Relaxed surfaces of Hf2NiSi2 (C2/m)

Miller indices refer to the conventional cell with roughly a = 9.7 Å, b = 3.9 Å, c = 9.4 Å, beta = 117.6°. A slab's termination, or an adsorbate's site, needn't be the most stable one. Unless it was free, the lattice is the bulk crystal's, which may come from another functional.

A (010) slab (20 Hf, 10 Ni and 20 Si atoms), relaxed in RPBE:
50
Lattice="9.4756 0 0 4.5868 8.6746 0 0 0 22.8065" pbc="T T F"
Si 2.192 2.99 7.3
Si 11.87 5.685 7.3
Ni 9.378 2.358 7.532
Si 5.842 4.241 7.467
Si 8.22 4.433 7.467
Ni 4.685 6.317 7.532
Hf 1.645 0.1 7.582
Hf 12.418 8.575 7.582
Hf 4.6 1.632 7.681
Hf 9.462 7.042 7.681
Ni 2.387 1.931 9.445
Hf 3.932 4.331 9.366
Hf 10.131 4.343 9.366
Ni 11.676 6.743 9.445
Si 5.954 0.17 9.491
Si 9.489 1.25 9.47
Hf 7.116 2.687 9.46
Hf 6.946 5.987 9.46
Si 4.573 7.424 9.47
Si 8.109 8.505 9.491
Hf 7.83 0.018 11.403
Hf 4.629 1.65 11.403
Ni 9.387 2.467 11.403
Si 2.249 3.1 11.403
Si 5.802 4.174 11.403
Si 8.26 4.501 11.403
Si 11.813 5.574 11.403
Ni 4.675 6.207 11.403
Hf 9.433 7.025 11.403
Hf 6.232 8.657 11.403
Si 5.954 0.17 13.315
Si 9.489 1.25 13.337
Hf 7.116 2.687 13.347
Hf 6.946 5.987 13.347
Si 4.573 7.424 13.337
Si 8.109 8.505 13.315
Ni 2.387 1.931 13.362
Hf 3.932 4.331 13.441
Hf 10.131 4.343 13.441
Ni 11.676 6.743 13.362
Hf 4.6 1.632 15.126
Hf 9.462 7.042 15.126
Hf 1.645 0.1 15.225
Hf 12.418 8.575 15.225
Ni 9.378 2.358 15.275
Si 5.842 4.241 15.339
Si 8.22 4.433 15.339
Ni 4.685 6.317 15.275
Si 2.192 2.99 15.507
Si 11.87 5.685 15.507

A (010) slab with C added as an adsorbate (1 C, 20 Hf, 10 Ni and 20 Si atoms), relaxed in RPBE with the first 30 atoms held:
51
Lattice="9.4756 0 0 4.5868 8.6746 0 0 0 22.8065" pbc="T T F"
Si 2.192 2.99 6.05
Si 11.87 5.685 6.05
Si 5.842 4.241 6.217
Si 8.22 4.433 6.217
Hf 1.645 0.1 6.332
Ni 9.378 2.358 6.282
Ni 4.685 6.317 6.282
Hf 12.418 8.575 6.332
Hf 4.6 1.632 6.431
Hf 9.462 7.042 6.431
Hf 3.932 4.331 8.116
Hf 10.131 4.343 8.116
Si 5.954 0.17 8.241
Si 9.489 1.25 8.22
Ni 2.387 1.931 8.195
Hf 7.116 2.687 8.21
Hf 6.946 5.987 8.21
Ni 11.676 6.743 8.195
Si 4.573 7.424 8.22
Si 8.109 8.505 8.241
Hf 7.83 0.018 10.153
Hf 4.629 1.65 10.153
Ni 9.387 2.467 10.153
Si 2.249 3.1 10.153
Si 5.802 4.174 10.153
Si 8.26 4.501 10.153
Si 11.813 5.574 10.153
Ni 4.675 6.207 10.153
Hf 9.433 7.025 10.153
Hf 6.232 8.657 10.153
Si 8.099 8.499 12.018
Si 5.949 0.169 12.12
Si 9.502 1.248 12.106
Hf 7.126 2.689 12.102
Hf 10.121 4.377 12.145
Hf 6.954 5.985 12.078
Ni 11.695 6.765 12.102
Si 4.601 7.423 12.083
Ni 2.385 1.93 12.163
Hf 3.925 4.366 12.18
Hf 4.517 1.652 13.936
Ni 9.454 2.38 14.018
Ni 4.693 6.309 14.016
Hf 9.336 7.045 13.995
Hf 12.498 8.551 13.961
Hf 1.762 0.013 14.087
Si 5.867 4.264 14.082
Si 8.227 4.396 14.085
Si 2.186 3.153 14.235
Si 11.876 5.727 14.251
C 8.327 8.631 14.935

A (010) slab with C added as an adsorbate (1 C, 20 Hf, 10 Ni and 20 Si atoms), relaxed in RPBE with the first 30 atoms held:
51
Lattice="9.4756 0 0 4.5868 8.6746 0 0 0 22.8065" pbc="T T F"
Si 2.192 2.99 6.05
Si 11.87 5.685 6.05
Si 5.842 4.241 6.217
Si 8.22 4.433 6.217
Hf 1.645 0.1 6.332
Ni 9.378 2.358 6.282
Ni 4.685 6.317 6.282
Hf 12.418 8.575 6.332
Hf 4.6 1.632 6.431
Hf 9.462 7.042 6.431
Hf 3.932 4.331 8.116
Hf 10.131 4.343 8.116
Si 5.954 0.17 8.241
Si 9.489 1.25 8.22
Ni 2.387 1.931 8.195
Hf 7.116 2.687 8.21
Hf 6.946 5.987 8.21
Ni 11.676 6.743 8.195
Si 4.573 7.424 8.22
Si 8.109 8.505 8.241
Hf 7.83 0.018 10.153
Hf 4.629 1.65 10.153
Ni 9.387 2.467 10.153
Si 2.249 3.1 10.153
Si 5.802 4.174 10.153
Si 8.26 4.501 10.153
Si 11.813 5.574 10.153
Ni 4.675 6.207 10.153
Hf 9.433 7.025 10.153
Hf 6.232 8.657 10.153
Hf 6.915 5.996 11.997
Si 8.131 8.56 12
Si 5.964 0.18 12.068
Si 9.514 1.268 12.142
Ni 2.377 1.951 12.097
Hf 7.129 2.717 12.13
Ni 11.615 6.749 12.111
Si 4.515 7.377 12.132
Hf 3.928 4.328 12.151
Hf 10.105 4.378 12.233
Hf 4.592 1.607 13.869
Hf 9.311 7.052 13.925
Hf 6.343 8.621 13.983
Hf 12.435 8.603 13.957
Ni 9.388 2.473 14.056
Si 5.751 4.089 14.141
Si 8.099 4.623 14.09
Ni 5.041 6.267 14.104
Si 2.232 3.011 14.242
Si 12.12 5.78 14.227
C 7.169 6.498 14.292

A (010) slab with O added as an adsorbate (20 Hf, 10 Ni, 1 O and 20 Si atoms), relaxed in RPBE with the first 30 atoms held:
51
Lattice="9.4756 0 0 4.5868 8.6746 0 0 0 22.8065" pbc="T T F"
Si 2.192 2.99 6.05
Si 11.87 5.685 6.05
Si 5.842 4.241 6.217
Si 8.22 4.433 6.217
Hf 1.645 0.1 6.332
Ni 9.378 2.358 6.282
Ni 4.685 6.317 6.282
Hf 12.418 8.575 6.332
Hf 4.6 1.632 6.431
Hf 9.462 7.042 6.431
Hf 3.932 4.331 8.116
Hf 10.131 4.343 8.116
Si 5.954 0.17 8.241
Si 9.489 1.25 8.22
Ni 2.387 1.931 8.195
Hf 7.116 2.687 8.21
Hf 6.946 5.987 8.21
Ni 11.676 6.743 8.195
Si 4.573 7.424 8.22
Si 8.109 8.505 8.241
Hf 7.83 0.018 10.153
Hf 4.629 1.65 10.153
Ni 9.387 2.467 10.153
Si 2.249 3.1 10.153
Si 5.802 4.174 10.153
Si 8.26 4.501 10.153
Si 11.813 5.574 10.153
Ni 4.675 6.207 10.153
Hf 9.433 7.025 10.153
Hf 6.232 8.657 10.153
Si 8.102 8.51 11.994
Si 5.94 0.174 12.112
Si 9.51 1.237 12.105
Ni 2.377 1.93 12.139
Hf 7.119 2.681 12.111
Hf 6.955 5.983 12.109
Ni 11.667 6.756 12.11
Si 4.585 7.415 12.085
Hf 3.933 4.356 12.186
Hf 10.125 4.37 12.173
Hf 4.501 1.604 13.946
Hf 12.468 8.549 13.944
Ni 9.464 2.36 14.015
Ni 4.708 6.325 14.034
Hf 9.316 7.108 13.985
Si 5.856 4.218 14.099
Si 8.244 4.403 14.115
Hf 6.358 8.673 14.053
Si 2.216 3.115 14.22
Si 11.848 5.725 14.252
O 8.27 8.598 15.023

A (010) slab with O added as an adsorbate (20 Hf, 10 Ni, 1 O and 20 Si atoms), relaxed in RPBE with the first 30 atoms held:
51
Lattice="9.4756 0 0 4.5868 8.6746 0 0 0 22.8065" pbc="T T F"
Si 2.192 2.99 6.05
Si 11.87 5.685 6.05
Si 5.842 4.241 6.217
Si 8.22 4.433 6.217
Hf 1.645 0.1 6.332
Ni 9.378 2.358 6.282
Ni 4.685 6.317 6.282
Hf 12.418 8.575 6.332
Hf 4.6 1.632 6.431
Hf 9.462 7.042 6.431
Hf 3.932 4.331 8.116
Hf 10.131 4.343 8.116
Si 5.954 0.17 8.241
Si 9.489 1.25 8.22
Ni 2.387 1.931 8.195
Hf 7.116 2.687 8.21
Hf 6.946 5.987 8.21
Ni 11.676 6.743 8.195
Si 4.573 7.424 8.22
Si 8.109 8.505 8.241
Hf 7.83 0.018 10.153
Hf 4.629 1.65 10.153
Ni 9.387 2.467 10.153
Si 2.249 3.1 10.153
Si 5.802 4.174 10.153
Si 8.26 4.501 10.153
Si 11.813 5.574 10.153
Ni 4.675 6.207 10.153
Hf 9.433 7.025 10.153
Hf 6.232 8.657 10.153
Si 5.957 0.169 12.074
Si 9.486 1.265 12.074
Ni 2.379 1.937 12.12
Hf 7.114 2.68 12.115
Hf 6.949 5.994 12.115
Ni 11.684 6.738 12.12
Si 4.577 7.41 12.074
Si 8.105 8.506 12.074
Hf 3.934 4.336 12.179
Hf 10.129 4.339 12.179
Hf 1.559 0.105 13.948
Hf 12.503 8.57 13.948
Hf 4.585 1.575 13.985
Ni 9.375 2.363 14.032
Ni 4.688 6.312 14.032
Hf 9.477 7.1 13.985
Si 5.845 4.242 14.101
Si 8.218 4.432 14.101
Si 2.185 3.012 14.252
Si 11.877 5.662 14.252
O 4.738 0 15.215
